Relaxed surfaces of VTa3N4 (P-6m2)

Miller indices refer to the conventional cell with roughly a = 5.8 Å, c = 2.8 Å. A slab's termination, or an adsorbate's site, needn't be the most stable one. Unless it was free, the lattice is the bulk crystal's, which may come from another functional.

A (10-10) slab (12 N, 9 Ta and 3 V atoms), relaxed in r2SCAN with the first 8 atoms held:
24
Lattice="2.8342 0 0 0 5.7857 0 0 0 28.2848" pbc="T T F"
Ta 0 0 12.472
V 0 2.893 12.461
N 1.417 1.467 13.284
N 1.417 4.319 13.284
Ta 0 1.436 14.96
Ta 0 4.349 14.96
N 1.417 0 15.824
N 1.417 2.893 15.801
Ta 0 2.893 7.4
V 0 0 7.613
N 1.417 1.432 8.241
N 1.417 4.354 8.241
Ta 0 1.465 9.943
Ta 0 4.321 9.943
N 1.417 0 10.791
N 1.417 2.893 10.804
V 0 0 17.478
Ta 0 2.893 17.494
N 1.417 1.425 18.299
N 1.417 4.361 18.299
Ta 0 1.444 20.032
Ta 0 4.342 20.032
N 1.417 0 20.653
N 1.417 2.893 20.661

A (11-20) slab (16 N, 12 Ta and 4 V atoms), relaxed in r2SCAN:
32
Lattice="2.8342 0 0 0 10.0211 0 0 0 26.5118" pbc="T T F"
N 1.417 6.025 7.588
Ta 0 7.52 7.574
Ta 0 5.01 8.879
N 1.417 3.452 9.004
N 1.417 8.371 8.961
V 0 9.82 9.154
N 1.417 0.829 10.289
Ta 0 2.539 10.268
N 1.417 5.81 10.389
Ta 0 7.466 10.415
Ta 0 0.002 11.827
N 1.417 3.347 11.765
V 0 4.995 11.796
N 1.417 8.332 11.871
Ta 0 2.488 13.195
N 1.417 5.832 13.246
N 1.417 0.821 13.266
Ta 0 7.499 13.317
N 1.417 3.322 14.641
Ta 0 5.013 14.685
N 1.417 8.357 14.747
V 0 10.005 14.716
N 1.417 0.799 16.122
Ta 0 2.455 16.097
N 1.417 5.839 16.222
Ta 0 7.549 16.244
V 0 4.809 17.358
N 1.417 8.462 17.508
Ta 0 -0.001 17.633
N 1.417 3.361 17.551
N 1.417 1.015 18.923
Ta 0 2.51 18.938

A (21-30) slab (24 N, 18 Ta and 6 V atoms), relaxed in r2SCAN with the first 20 atoms held:
48
Lattice="2.8342 0 0 0 15.3075 0 0 0 27.5366" pbc="T T F"
N 1.417 6.545 11.525
N 1.417 14.214 11.542
Ta 0 3.273 12.165
V 0 10.934 12.174
N 1.417 1.632 12.511
N 1.417 9.317 12.485
Ta 0 6.025 13.118
Ta 0 13.664 13.131
N 1.417 4.374 13.436
N 1.417 12.012 13.419
V 0 1.093 14.068
Ta 0 8.74 14.059
N 1.417 7.099 14.405
N 1.417 14.784 14.379
Ta 0 3.823 15.025
Ta 0 11.492 15.012
N 1.417 2.172 15.312
N 1.417 9.841 15.33
V 0 6.56 15.961
Ta 0 14.207 15.953
Ta 0 12.628 7.532
N 1.417 11.172 7.845
V 0 0.036 8.56
N 1.417 13.793 8.683
Ta 0 2.784 9.289
Ta 0 10.404 9.31
N 1.417 1.122 9.64
N 1.417 8.896 9.742
Ta 0 13.134 10.286
V 0 5.316 10.426
N 1.417 3.846 10.61
N 1.417 11.492 10.615
Ta 0 0.582 11.237
Ta 0 8.242 11.166
N 1.417 4.934 16.272
N 1.417 12.549 16.352
Ta 0 1.616 16.927
Ta 0 9.225 16.896
N 1.417 0.025 17.027
N 1.417 7.591 17.205
V 0 11.761 17.721
Ta 0 4.325 17.884
N 1.417 2.761 18.012
N 1.417 10.37 18.158
Ta 0 7.024 18.822
N 1.417 5.497 18.97
Ta 0 9.744 19.672
N 1.417 8.285 19.915

A (40-41) slab (36 N, 27 Ta and 9 V atoms), relaxed in r2SCAN with the first 32 atoms held:
72
Lattice="5.7857 0 0 2.8928 12.3946 0 0 0 25.4238" pbc="T T F"
Ta 1.456 1.582 10.882
Ta 4.329 1.582 10.882
Ta 2.893 7.772 10.898
V 5.786 7.777 10.887
N 4.359 6.148 11.067
N 7.212 6.148 11.067
N 2.893 12.34 11.078
N 5.786 12.331 11.099
Ta 1.456 4.174 12.028
Ta 4.329 4.174 12.028
Ta 2.893 10.364 12.043
V 5.786 10.369 12.033
N 2.893 2.529 12.245
N 5.786 2.538 12.224
N 4.359 8.74 12.213
N 7.212 8.74 12.213
V 2.893 0.567 13.179
Ta 5.786 0.562 13.189
Ta 4.329 6.766 13.173
Ta 7.242 6.766 13.173
N 2.893 5.121 13.391
N 5.786 5.13 13.37
N 4.359 11.332 13.359
N 7.212 11.332 13.359
V 2.893 3.159 14.324
Ta 5.786 3.154 14.335
Ta 4.329 9.359 14.319
Ta 7.242 9.359 14.319
N 1.467 1.53 14.505
N 4.319 1.53 14.505
N 2.893 7.713 14.537
N 5.786 7.723 14.515
Ta 5.786 12.184 7.497
N 4.326 10.774 7.727
N 7.246 10.774 7.727
V 2.893 12.14 7.677
Ta 2.893 2.578 8.57
N 1.443 0.941 8.704
N 4.343 0.941 8.704
Ta 4.367 8.705 8.652
Ta 7.204 8.705 8.652
V 5.786 2.472 8.763
N 2.893 7.241 8.806
N 5.786 7.261 8.906
Ta 2.893 5.242 9.636
V 5.786 5.25 9.808
Ta 4.359 11.352 9.774
Ta 7.213 11.352 9.774
N 1.438 3.593 9.873
N 4.347 3.593 9.873
N 2.893 9.717 9.955
N 5.786 9.703 9.979
V 2.893 5.75 15.423
Ta 5.786 5.759 15.441
Ta 4.337 11.943 15.535
Ta 7.235 11.943 15.535
N 1.471 4.134 15.628
N 4.314 4.134 15.628
N 2.893 10.23 15.659
N 5.786 10.241 15.678
V 2.893 8.23 16.47
Ta 5.786 8.316 16.598
N 2.893 0.589 16.657
N 5.786 0.583 16.667
Ta 1.45 2.158 16.655
Ta 4.336 2.158 16.655
N 4.311 6.693 16.718
N 7.26 6.693 16.718
Ta 1.459 4.811 17.663
Ta 4.326 4.811 17.663
N 2.893 3.269 17.764
N 5.786 3.28 17.775
